Relaxed structures from a DFT study of Ru substituting for Al at the Σ5 (210)[001] symmetric tilt grain boundary in CsCl-type RuAl

They can include metastable forms and reference structures, such as a clean host or a free molecule. Learned potentials proposed many of the starting structures, and made any amorphous part.

A periodic cell (Al101Ru103, net moment 1.7 μB), relaxed in r2SCAN with the first 36 atoms held:
204
Lattice="8.9491 0 0 0 13.3405 0 0 0 23.1187" pbc="T T T"
Al 1.492 8.792 0.239
Al 4.475 8.792 0.239
Al 7.458 8.792 0.239
Ru 0 10.866 0.193
Ru 2.983 10.866 0.193
Ru 5.966 10.866 0.193
Al 1.492 2.019 0.323
Al 4.475 2.019 0.323
Al 7.458 2.019 0.323
Ru 0 4.009 0.529
Ru 2.983 4.009 0.529
Ru 5.966 4.009 0.529
Al 1.492 5.805 1.626
Al 4.475 5.805 1.626
Al 7.458 5.805 1.626
Al 1.492 12.457 1.63
Al 4.475 12.457 1.63
Al 7.458 12.457 1.63
Ru 0 7.885 1.984
Ru 2.983 7.885 1.984
Ru 5.966 7.885 1.984
Al 1.492 3.628 21.249
Al 4.475 3.628 21.249
Al 7.458 3.628 21.249
Ru 0 8.159 21.508
Ru 2.983 8.159 21.508
Ru 5.966 8.159 21.508
Ru 0 1.497 21.608
Ru 2.983 1.497 21.608
Ru 5.966 1.497 21.608
Al 1.492 12.789 22.153
Al 4.475 12.789 22.153
Al 7.458 12.789 22.153
Ru 1.492 6.187 22.344
Ru 4.475 6.187 22.344
Ru 7.458 6.187 22.344
Ru 0 1.172 2.054
Ru 2.983 1.172 2.053
Ru 5.966 1.172 2.054
Al 1.492 3.223 2.714
Al 4.475 3.223 2.715
Al 7.458 3.223 2.715
Al 1.492 9.871 2.725
Al 4.475 9.871 2.724
Al 7.458 9.871 2.724
Ru 0 5.173 3.465
Ru 2.983 5.173 3.465
Ru 5.966 5.173 3.467
Ru 0 11.809 3.461
Ru 2.983 11.809 3.461
Ru 5.966 11.809 3.461
Al 1.492 0.504 4.096
Al 4.474 0.504 4.097
Al 7.458 0.504 4.097
Al 1.492 7.213 4.054
Al 4.476 7.212 4.054
Al 7.457 7.212 4.054
Ru 0.001 2.503 4.71
Ru 2.983 2.503 4.71
Ru 5.967 2.502 4.71
Ru 2.986 9.188 4.707
Ru 5.967 9.186 4.708
Ru 8.947 9.188 4.707
Al 1.492 4.473 5.452
Al 4.475 4.472 5.453
Al 7.458 4.472 5.453
Al 1.492 11.132 5.512
Al 4.478 11.132 5.513
Al 7.455 11.133 5.512
Ru 2.985 6.523 6.044
Ru 5.966 6.52 6.048
Ru 8.946 6.523 6.044
Ru 0.002 13.154 6.081
Ru 2.982 13.154 6.081
Ru 5.966 13.154 6.081
Al 1.492 1.838 6.706
Al 4.474 1.837 6.704
Al 7.458 1.837 6.705
Al 1.491 8.524 6.668
Al 4.483 8.519 6.677
Al 7.449 8.519 6.678
Ru 0 3.816 7.446
Ru 2.983 3.816 7.446
Ru 5.966 3.816 7.446
Ru 2.988 10.428 7.531
Ru 5.966 10.423 7.546
Ru 8.945 10.428 7.531
Al 1.491 5.84 7.95
Al 4.478 5.838 7.966
Al 7.455 5.838 7.966
Al 1.492 12.504 8.047
Al 4.472 12.507 8.04
Al 7.461 12.507 8.04
Ru 0 1.195 8.735
Ru 2.984 1.195 8.735
Ru 5.966 1.193 8.731
Ru 2.989 7.82 8.736
Ru 8.943 7.82 8.738
Ru 5.966 7.811 8.793
Al 1.492 3.111 9.483
Al 4.476 3.116 9.471
Al 7.457 3.117 9.471
Al 1.491 9.775 9.613
Al 4.473 9.742 9.668
Al 7.46 9.742 9.669
Ru 0.019 5.22 9.954
Ru 2.966 5.219 9.953
Ru 5.966 5.217 9.965
Ru 5.966 11.865 10.046
Ru 2.993 11.864 10.06
Ru 8.94 11.865 10.06
Al 1.492 0.573 10.595
Al 4.477 0.581 10.596
Al 7.456 0.581 10.596
Ru 1.493 7.265 10.712
Ru 4.442 7.196 10.754
Ru 7.489 7.195 10.755
Ru 0.003 2.499 11.784
Ru 2.979 2.5 11.785
Ru 5.966 2.497 11.786
Al 1.492 4.614 11.833
Al 4.46 4.575 11.809
Al 7.472 4.574 11.809
Al 1.492 11.34 11.873
Al 4.489 11.331 11.886
Al 7.443 11.331 11.886
Ru 0.021 9.329 12.072
Ru 2.963 9.328 12.069
Ru 5.966 9.331 12.089
Ru 1.492 7.416 13.089
Al 1.492 0.854 13.192
Al 4.474 0.855 13.19
Al 7.457 0.855 13.19
Al 4.478 7.503 13.165
Al 7.455 7.503 13.165
Ru 3.005 5.396 13.64
Ru 5.966 5.427 13.565
Ru 8.928 5.396 13.639
Ru 2.985 12.15 13.613
Ru 5.966 12.15 13.63
Ru 8.948 12.15 13.612
Al 1.492 3.418 14.292
Al 4.505 3.411 14.29
Al 7.427 3.411 14.291
Al 1.491 10.111 14.258
Al 4.482 10.102 14.275
Al 7.45 10.102 14.275
Ru 2.984 1.509 15.028
Ru 5.966 1.494 15.034
Ru 8.947 1.508 15.028
Ru 0.02 8.133 14.999
Ru 2.963 8.133 14.999
Ru 5.966 8.152 15.011
Al 1.492 6.102 15.666
Al 4.499 6.122 15.653
Al 7.434 6.122 15.653
Al 1.491 12.817 15.662
Al 4.464 12.814 15.666
Al 7.468 12.814 15.666
Ru 2.988 4.139 16.287
Ru 5.966 4.139 16.29
Ru 8.946 4.139 16.287
Ru 0 10.805 16.26
Ru 2.983 10.805 16.26
Ru 5.966 10.83 16.27
Al 1.492 8.862 17.018
Al 4.494 8.866 17.024
Al 7.438 8.867 17.024
Al 1.492 2.205 17.087
Al 4.473 2.205 17.089
Al 7.46 2.206 17.088
Ru 0 0.181 17.642
Ru 2.983 0.181 17.642
Ru 5.966 0.185 17.643
Ru 2.988 6.831 17.606
Ru 5.966 6.817 17.631
Ru 8.945 6.831 17.606
Al 1.492 4.83 18.266
Al 4.472 4.827 18.265
Al 7.461 4.827 18.265
Al 1.492 11.502 18.256
Al 4.474 11.504 18.261
Al 7.459 11.504 18.261
Ru 0 9.533 19
Ru 2.984 9.534 19
Ru 5.966 9.535 19.011
Ru 0.002 2.929 19.117
Ru 2.982 2.928 19.117
Ru 5.967 2.929 19.116
Al 1.492 7.509 19.525
Al 4.471 7.51 19.534
Al 7.461 7.51 19.534
Al 1.492 0.846 19.599
Al 4.475 0.847 19.6
Al 7.458 0.847 19.6
Ru 0.001 12.165 20.287
Ru 2.983 12.165 20.287
Ru 5.966 12.165 20.289
Ru 0.001 5.548 20.362
Ru 2.983 5.548 20.362
Ru 5.966 5.546 20.366
Al 1.492 10.252 21.02
Al 4.472 10.254 21.024
Al 7.461 10.254 21.024

A slab (Al101Ru103, net moment 4 μB), relaxed in r2SCAN with the first 36 atoms held:
204
Lattice="8.9491 0 0 0 13.3405 0 0 0 34.93" pbc="T T F"
Al 1.495 3.651 14.6
Al 4.478 3.651 14.6
Al 7.461 3.651 14.6
Ru 0.003 8.196 14.879
Ru 2.986 8.196 14.879
Ru 5.969 8.196 14.879
Ru 0.003 1.522 14.97
Ru 2.986 1.522 14.97
Ru 5.969 1.522 14.97
Al 1.495 12.817 15.51
Al 4.478 12.817 15.51
Al 7.461 12.817 15.51
Ru 1.495 6.225 15.707
Ru 4.478 6.225 15.707
Ru 7.461 6.225 15.707
Ru 0.003 10.901 16.637
Ru 2.986 10.901 16.637
Ru 5.969 10.901 16.637
Al 1.495 8.833 16.731
Al 4.478 8.833 16.731
Al 7.461 8.833 16.731
Al 1.495 2.046 16.805
Al 4.478 2.046 16.805
Al 7.461 2.046 16.805
Ru 0.003 4.036 16.999
Ru 2.986 4.036 16.999
Ru 5.969 4.036 16.999
Al 1.495 5.83 18.106
Al 4.478 5.83 18.106
Al 7.461 5.83 18.106
Al 1.495 12.474 18.094
Al 4.478 12.474 18.094
Al 7.461 12.474 18.094
Ru 0.003 7.904 18.471
Ru 2.986 7.904 18.471
Ru 5.969 7.904 18.471
Al 4.487 0.684 6.537
Al 7.453 0.685 6.537
Al 1.494 0.793 6.542
Al 1.496 7.374 6.498
Al 4.482 7.359 6.492
Al 7.455 7.36 6.492
Ru 0.021 5.46 7.032
Ru 2.969 5.459 7.032
Ru 5.969 5.455 7
Ru 5.97 12.137 7.013
Ru 0.031 12.187 7.035
Ru 2.958 12.188 7.033
Ru 1.494 3.495 7.678
Al 4.463 3.51 7.677
Al 7.476 3.51 7.677
Al 1.496 10.212 7.719
Al 4.456 10.225 7.706
Al 7.482 10.224 7.706
Ru 5.969 1.563 8.316
Ru 0.001 8.232 8.27
Ru 2.989 8.232 8.271
Ru 5.969 8.248 8.257
Ru 3.007 1.538 8.37
Ru 8.931 1.539 8.371
Al 1.495 6.212 9.006
Al 4.498 6.195 8.999
Al 7.44 6.195 8.999
Al 4.503 12.826 9.035
Al 7.435 12.827 9.035
Al 1.495 12.851 9.043
Ru 0.013 4.184 9.642
Ru 2.976 4.184 9.642
Ru 5.969 4.186 9.675
Ru 5.97 10.847 9.684
Ru 0.005 10.865 9.686
Ru 2.984 10.865 9.687
Al 1.495 8.873 10.33
Al 4.47 8.872 10.326
Al 7.469 8.872 10.326
Al 1.495 2.232 10.447
Al 4.493 2.24 10.428
Al 7.446 2.24 10.428
Ru 0.002 0.229 11
Ru 2.988 0.229 11
Ru 5.969 0.225 11.005
Ru 2.992 6.84 10.97
Ru 8.946 6.84 10.97
Ru 5.97 6.868 10.974
Al 1.495 4.868 11.64
Al 1.495 11.55 11.647
Al 4.48 11.549 11.646
Al 7.459 11.549 11.646
Al 4.502 4.875 11.655
Al 7.437 4.875 11.655
Ru 0.004 9.557 12.34
Ru 2.986 9.557 12.34
Ru 5.969 9.558 12.337
Ru 2.992 2.969 12.456
Ru 5.97 2.955 12.47
Ru 8.948 2.969 12.456
Al 1.495 7.551 12.886
Al 4.477 7.556 12.892
Al 7.462 7.556 12.892
Al 1.495 0.894 12.963
Al 4.475 0.889 12.96
Al 7.463 0.89 12.96
Ru 0.003 12.205 13.646
Ru 2.986 12.205 13.646
Ru 5.97 12.206 13.648
Ru 0.003 5.59 13.726
Ru 2.987 5.59 13.726
Ru 5.97 5.594 13.731
Al 1.495 10.28 14.364
Al 4.478 10.281 14.362
Al 7.46 10.281 14.362
Ru 0.003 1.187 18.534
Ru 2.986 1.187 18.534
Ru 5.969 1.187 18.532
Al 1.495 3.24 19.197
Al 4.478 3.24 19.197
Al 7.461 3.24 19.197
Al 1.495 9.863 19.256
Al 4.478 9.863 19.254
Al 7.46 9.863 19.254
Ru 0.004 5.191 19.944
Ru 2.987 5.191 19.944
Ru 5.97 5.19 19.943
Ru 0.004 11.814 19.919
Ru 2.987 11.814 19.919
Ru 5.97 11.814 19.918
Al 1.495 0.504 20.577
Al 4.478 0.504 20.577
Al 7.461 0.504 20.577
Al 1.495 7.21 20.563
Al 4.478 7.21 20.562
Al 7.461 7.21 20.562
Ru 0.004 2.506 21.188
Ru 2.986 2.506 21.188
Ru 5.97 2.506 21.188
Ru 0.002 9.169 21.229
Ru 2.989 9.169 21.229
Ru 5.97 9.169 21.23
Al 1.495 4.488 21.914
Al 4.479 4.487 21.914
Al 7.46 4.488 21.914
Al 1.495 11.144 21.946
Al 4.479 11.144 21.946
Al 7.461 11.144 21.946
Ru 0.002 6.517 22.576
Ru 2.988 6.517 22.576
Ru 5.97 6.516 22.573
Ru 0.004 13.147 22.566
Ru 2.986 13.147 22.566
Ru 5.969 13.147 22.566
Al 1.495 1.827 23.182
Al 4.48 1.827 23.181
Al 7.459 1.827 23.181
Al 1.495 8.498 23.22
Al 4.483 8.495 23.232
Al 7.457 8.495 23.232
Ru 0.001 3.82 23.885
Ru 2.988 3.82 23.885
Ru 5.969 3.822 23.887
Ru 0.004 10.452 23.942
Ru 2.987 10.452 23.942
Ru 5.97 10.454 23.944
Al 1.495 5.827 24.503
Al 4.483 5.831 24.509
Al 7.457 5.831 24.51
Al 1.495 12.466 24.57
Al 4.479 12.463 24.569
Al 7.461 12.463 24.569
Ru 0.001 1.121 25.169
Ru 2.99 1.121 25.169
Ru 5.97 1.118 25.172
Ru 0.014 7.796 25.364
Ru 2.978 7.796 25.363
Ru 5.97 7.792 25.381
Al 1.496 3.061 25.828
Al 4.489 3.071 25.835
Al 7.452 3.071 25.835
Al 1.496 9.877 25.922
Al 4.478 9.862 25.924
Al 7.463 9.862 25.924
Ru 0.008 5.104 26.472
Ru 2.983 5.103 26.472
Ru 5.97 5.135 26.498
Ru 0.001 11.91 26.662
Ru 2.992 11.91 26.662
Ru 5.971 11.904 26.664
Al 1.496 0.567 27.178
Al 4.482 0.569 27.184
Al 7.459 0.569 27.184
Ru 1.496 7.078 27.326
Ru 4.422 7.084 27.335
Ru 7.517 7.084 27.335
Ru 0.005 2.545 27.848
Ru 2.987 2.545 27.848
Ru 5.971 2.547 27.858
Ru 0.021 9.133 27.889
Ru 2.972 9.133 27.889
Ru 5.971 9.091 27.879
Al 1.496 4.475 28.374
Al 4.473 4.477 28.381
Al 7.468 4.476 28.381
Al 4.485 11.038 28.426
Al 7.457 11.037 28.426
Al 1.496 11.071 28.432

A slab (Al101Ru103, net moment 4.6 μB), relaxed in r2SCAN with the first 36 atoms held:
204
Lattice="8.9491 0 0 0 13.3405 0 0 0 34.93" pbc="T T F"
Al 1.495 3.651 14.6
Al 4.478 3.651 14.6
Al 7.461 3.651 14.6
Ru 0.003 8.196 14.879
Ru 2.986 8.196 14.879
Ru 5.969 8.196 14.879
Ru 0.003 1.522 14.97
Ru 2.986 1.522 14.97
Ru 5.969 1.522 14.97
Al 1.495 12.817 15.51
Al 4.478 12.817 15.51
Al 7.461 12.817 15.51
Ru 1.495 6.225 15.707
Ru 4.478 6.225 15.707
Ru 7.461 6.225 15.707
Ru 0.003 10.901 16.637
Ru 2.986 10.901 16.637
Ru 5.969 10.901 16.637
Al 1.495 8.833 16.731
Al 4.478 8.833 16.731
Al 7.461 8.833 16.731
Al 1.495 2.046 16.805
Al 4.478 2.046 16.805
Al 7.461 2.046 16.805
Ru 0.003 4.036 16.999
Ru 2.986 4.036 16.999
Ru 5.969 4.036 16.999
Al 1.495 5.83 18.106
Al 4.478 5.83 18.106
Al 7.461 5.83 18.106
Al 1.495 12.474 18.094
Al 4.478 12.474 18.094
Al 7.461 12.474 18.094
Ru 0.003 7.904 18.471
Ru 2.986 7.904 18.471
Ru 5.969 7.904 18.471
Al 1.494 0.699 6.54
Al 4.478 0.699 6.54
Al 7.461 0.699 6.54
Al 1.495 7.336 6.501
Al 4.478 7.336 6.501
Al 7.461 7.336 6.501
Ru 0.003 5.449 7.019
Ru 2.986 5.449 7.019
Ru 5.969 5.449 7.019
Ru 0.003 12.149 7.021
Ru 2.986 12.149 7.021
Ru 5.969 12.149 7.021
Al 1.495 3.527 7.738
Al 4.478 3.527 7.737
Al 7.461 3.527 7.737
Al 1.495 10.203 7.707
Al 4.478 10.203 7.707
Al 7.461 10.203 7.707
Ru 0.003 1.567 8.327
Ru 2.986 1.567 8.327
Ru 5.969 1.567 8.327
Ru 0.003 8.224 8.272
Ru 2.986 8.224 8.272
Ru 5.969 8.224 8.272
Al 1.495 6.177 9.002
Al 4.478 6.177 9.002
Al 7.461 6.177 9.002
Al 1.495 12.86 9.025
Al 4.478 12.86 9.025
Al 7.461 12.86 9.025
Ru 0.003 4.186 9.704
Ru 2.986 4.186 9.704
Ru 5.969 4.186 9.704
Ru 0.003 10.868 9.675
Ru 2.986 10.868 9.675
Ru 5.969 10.868 9.675
Al 1.495 8.878 10.322
Al 4.478 8.878 10.322
Al 7.461 8.878 10.322
Al 1.495 2.233 10.421
Al 4.478 2.233 10.421
Al 7.461 2.233 10.421
Ru 0.004 0.225 11
Ru 2.986 0.225 11
Ru 5.97 0.225 11
Ru 0.004 6.862 10.974
Ru 2.987 6.862 10.974
Ru 5.97 6.862 10.974
Al 1.495 4.877 11.65
Al 4.478 4.878 11.65
Al 7.461 4.877 11.65
Al 1.495 11.549 11.64
Al 4.478 11.549 11.64
Al 7.461 11.549 11.64
Ru 0.004 9.56 12.336
Ru 2.986 9.561 12.336
Ru 5.97 9.56 12.336
Ru 0.004 2.963 12.469
Ru 2.987 2.963 12.469
Ru 5.97 2.963 12.469
Al 1.495 7.555 12.891
Al 4.478 7.555 12.891
Al 7.461 7.555 12.891
Al 1.495 0.892 12.957
Al 4.478 0.892 12.957
Al 7.461 0.892 12.957
Ru 0.003 12.207 13.645
Ru 2.986 12.207 13.645
Ru 5.969 12.207 13.644
Ru 0.004 5.592 13.73
Ru 2.986 5.592 13.73
Ru 5.97 5.592 13.73
Al 1.495 10.282 14.362
Al 4.478 10.282 14.361
Al 7.461 10.282 14.361
Ru 0.003 1.187 18.534
Ru 2.986 1.187 18.534
Ru 5.969 1.187 18.534
Al 1.495 3.239 19.198
Al 4.477 3.238 19.198
Al 7.461 3.238 19.198
Al 1.495 9.862 19.257
Al 4.478 9.863 19.257
Al 7.461 9.863 19.257
Ru 0.004 5.19 19.941
Ru 2.986 5.19 19.941
Ru 5.97 5.189 19.94
Ru 0.004 11.813 19.919
Ru 2.987 11.813 19.919
Ru 5.97 11.813 19.92
Al 1.495 0.503 20.58
Al 4.478 0.501 20.58
Al 7.461 0.502 20.58
Al 1.495 7.21 20.563
Al 4.476 7.211 20.559
Al 7.463 7.21 20.559
Ru 0.003 2.505 21.19
Ru 2.987 2.505 21.19
Ru 5.969 2.503 21.19
Ru 0.002 9.167 21.232
Ru 2.988 9.167 21.232
Ru 5.97 9.167 21.233
Al 1.495 4.487 21.913
Al 4.478 4.487 21.905
Al 7.461 4.487 21.905
Al 1.495 11.14 21.948
Al 4.478 11.143 21.948
Al 7.461 11.143 21.948
Ru 0.002 6.517 22.573
Ru 2.988 6.517 22.573
Ru 5.97 6.516 22.562
Ru 0.005 13.144 22.569
Ru 2.985 13.143 22.569
Ru 5.969 13.143 22.568
Al 1.495 1.819 23.182
Al 4.481 1.818 23.185
Al 7.458 1.818 23.185
Al 1.495 8.493 23.23
Al 4.483 8.492 23.237
Al 7.456 8.492 23.238
Ru 2.996 3.821 23.885
Ru 5.97 3.821 23.877
Ru 8.943 3.821 23.884
Ru 0.004 10.447 23.945
Ru 2.986 10.447 23.945
Ru 5.97 10.451 23.947
Al 1.495 5.824 24.49
Al 4.498 5.84 24.495
Al 7.441 5.84 24.495
Al 1.495 12.465 24.574
Al 4.48 12.462 24.574
Al 7.46 12.462 24.573
Ru 2.995 1.122 25.186
Ru 5.97 1.118 25.189
Ru 8.945 1.122 25.186
Ru 0.009 7.775 25.371
Ru 2.981 7.775 25.371
Ru 5.97 7.789 25.39
Al 1.495 3.06 25.784
Al 4.501 3.08 25.824
Al 7.439 3.08 25.825
Al 1.496 9.862 25.921
Al 4.473 9.851 25.926
Al 7.467 9.851 25.926
Ru 0.029 5.09 26.475
Ru 2.961 5.09 26.475
Ru 5.97 5.132 26.5
Ru 0.004 11.905 26.664
Ru 2.988 11.905 26.665
Ru 5.971 11.891 26.665
Al 1.495 0.578 27.182
Al 4.492 0.568 27.209
Al 7.449 0.569 27.21
Ru 1.495 7.054 27.35
Ru 4.422 7.069 27.359
Ru 7.517 7.069 27.36
Ru 0.027 2.625 27.814
Ru 2.965 2.625 27.814
Ru 5.97 2.604 27.867
Ru 0.017 9.115 27.892
Ru 2.975 9.115 27.892
Ru 5.97 9.079 27.884
Al 4.443 4.573 28.443
Al 7.497 4.571 28.444
Al 4.482 11.034 28.424
Al 7.458 11.034 28.424
Al 1.496 11.056 28.431
Ru 1.495 4.604 28.48

A slab (Al101Ru103, net moment 1.2 μB), relaxed in r2SCAN with the first 36 atoms held:
204
Lattice="8.9491 0 0 0 13.3405 0 0 0 34.93" pbc="T T F"
Al 1.495 3.651 14.6
Al 4.478 3.651 14.6
Al 7.461 3.651 14.6
Ru 0.003 8.196 14.879
Ru 2.986 8.196 14.879
Ru 5.969 8.196 14.879
Ru 0.003 1.522 14.97
Ru 2.986 1.522 14.97
Ru 5.969 1.522 14.97
Al 1.495 12.817 15.51
Al 4.478 12.817 15.51
Al 7.461 12.817 15.51
Ru 1.495 6.225 15.707
Ru 4.478 6.225 15.707
Ru 7.461 6.225 15.707
Ru 0.003 10.901 16.637
Ru 2.986 10.901 16.637
Ru 5.969 10.901 16.637
Al 1.495 8.833 16.731
Al 4.478 8.833 16.731
Al 7.461 8.833 16.731
Al 1.495 2.046 16.805
Al 4.478 2.046 16.805
Al 7.461 2.046 16.805
Ru 0.003 4.036 16.999
Ru 2.986 4.036 16.999
Ru 5.969 4.036 16.999
Al 1.495 5.83 18.106
Al 4.478 5.83 18.106
Al 7.461 5.83 18.106
Al 1.495 12.474 18.094
Al 4.478 12.474 18.094
Al 7.461 12.474 18.094
Ru 0.003 7.904 18.471
Ru 2.986 7.904 18.471
Ru 5.969 7.904 18.471
Al 1.495 0.7 6.54
Al 4.478 0.699 6.54
Al 7.461 0.699 6.54
Al 1.495 7.336 6.501
Al 4.478 7.336 6.501
Al 7.461 7.336 6.501
Ru 0.003 5.449 7.019
Ru 2.986 5.449 7.019
Ru 5.969 5.449 7.019
Ru 0.003 12.149 7.021
Ru 2.986 12.149 7.021
Ru 5.969 12.149 7.021
Al 1.495 3.527 7.738
Al 4.478 3.527 7.738
Al 7.461 3.527 7.738
Al 1.495 10.203 7.707
Al 4.478 10.203 7.706
Al 7.461 10.203 7.706
Ru 0.003 1.567 8.327
Ru 2.986 1.567 8.327
Ru 5.969 1.567 8.327
Ru 0.003 8.224 8.272
Ru 2.986 8.224 8.272
Ru 5.969 8.225 8.272
Al 1.495 6.177 9.001
Al 4.478 6.177 9.001
Al 7.461 6.177 9.001
Al 1.495 12.86 9.025
Al 4.478 12.86 9.025
Al 7.461 12.86 9.025
Ru 0.003 4.186 9.704
Ru 2.986 4.186 9.704
Ru 5.969 4.186 9.704
Ru 0.003 10.868 9.674
Ru 2.986 10.868 9.674
Ru 5.969 10.868 9.674
Al 1.495 8.878 10.322
Al 4.478 8.878 10.322
Al 7.461 8.878 10.322
Al 1.495 2.233 10.421
Al 4.478 2.233 10.421
Al 7.461 2.233 10.421
Ru 0.003 0.225 10.999
Ru 2.987 0.225 10.999
Ru 5.97 0.225 10.999
Ru 0.004 6.862 10.974
Ru 2.987 6.862 10.974
Ru 5.97 6.862 10.974
Al 1.495 11.549 11.64
Al 4.478 11.549 11.64
Al 7.461 11.549 11.64
Al 1.495 4.878 11.65
Al 4.478 4.878 11.65
Al 7.461 4.878 11.65
Ru 0.004 9.561 12.336
Ru 2.986 9.561 12.336
Ru 5.97 9.561 12.336
Ru 0.004 2.963 12.468
Ru 2.987 2.963 12.468
Ru 5.97 2.963 12.468
Al 1.495 7.555 12.891
Al 4.478 7.555 12.891
Al 7.461 7.555 12.891
Al 1.495 0.892 12.957
Al 4.478 0.892 12.957
Al 7.461 0.892 12.957
Ru 0.003 12.207 13.644
Ru 2.986 12.207 13.644
Ru 5.969 12.207 13.644
Ru 0.004 5.592 13.73
Ru 2.986 5.592 13.73
Ru 5.97 5.592 13.73
Al 1.495 10.282 14.361
Al 4.478 10.282 14.361
Al 7.461 10.282 14.361
Ru 0.004 1.186 18.535
Ru 2.986 1.186 18.535
Ru 5.969 1.185 18.533
Al 1.495 3.236 19.202
Al 4.478 3.238 19.197
Al 7.461 3.238 19.197
Al 1.495 9.862 19.256
Al 4.476 9.861 19.26
Al 7.463 9.861 19.26
Ru 0.004 5.19 19.94
Ru 2.986 5.19 19.94
Ru 5.97 5.192 19.936
Ru 0.004 11.815 19.921
Ru 2.986 11.815 19.921
Ru 5.97 11.812 19.918
Al 1.495 0.504 20.581
Al 4.475 0.502 20.579
Al 7.463 0.502 20.579
Al 1.495 7.207 20.564
Al 4.477 7.209 20.565
Al 7.462 7.209 20.565
Ru 0 2.508 21.194
Ru 2.99 2.508 21.194
Ru 5.97 2.5 21.186
Ru 0.009 9.165 21.235
Ru 2.981 9.165 21.235
Ru 5.97 9.165 21.232
Al 1.495 4.486 21.904
Al 4.49 4.493 21.898
Al 7.449 4.493 21.898
Al 1.495 11.147 21.948
Al 4.476 11.139 21.946
Al 7.463 11.139 21.946
Ru 0.006 6.503 22.576
Ru 2.984 6.503 22.576
Ru 5.97 6.519 22.58
Ru 0 13.148 22.578
Ru 2.99 13.148 22.578
Ru 5.97 13.14 22.562
Al 1.495 1.821 23.176
Al 4.483 1.822 23.181
Al 7.456 1.822 23.18
Al 4.461 8.488 23.224
Al 7.478 8.488 23.224
Al 1.495 8.482 23.252
Ru 0.01 3.813 23.881
Ru 2.98 3.814 23.881
Ru 5.969 3.819 23.88
Ru 0.006 10.447 23.946
Ru 2.985 10.448 23.946
Ru 5.97 10.431 23.939
Al 1.495 5.833 24.522
Al 4.473 5.828 24.5
Al 7.467 5.828 24.5
Al 4.5 12.439 24.566
Al 7.44 12.438 24.565
Al 1.495 12.451 24.568
Ru 0.007 1.109 25.183
Ru 2.984 1.109 25.183
Ru 5.97 1.118 25.166
Ru 3.01 7.787 25.405
Ru 5.97 7.8 25.357
Ru 8.93 7.787 25.405
Al 4.466 3.069 25.831
Al 7.474 3.068 25.831
Ru 1.495 3.075 25.892
Al 1.495 9.855 25.932
Al 4.475 9.875 25.927
Al 7.465 9.875 25.927
Ru 5.97 5.092 26.448
Ru 8.928 5.15 26.49
Ru 3.01 5.151 26.491
Ru 0.01 11.921 26.659
Ru 2.983 11.921 26.66
Ru 5.971 11.904 26.665
Al 1.496 0.58 27.246
Al 4.502 0.563 27.19
Al 7.439 0.563 27.191
Ru 1.493 7.093 27.359
Ru 4.609 7.092 27.356
Ru 7.333 7.092 27.356
Ru 5.97 2.571 27.841
Ru 3.032 2.547 27.886
Ru 8.908 2.546 27.886
Ru 3.013 9.1 27.887
Ru 8.927 9.102 27.888
Ru 5.971 9.177 27.912
Al 1.495 4.475 28.392
Al 4.497 4.513 28.39
Al 7.444 4.511 28.39
Al 1.496 11.018 28.418
Al 4.46 11.075 28.433
Al 7.481 11.077 28.433
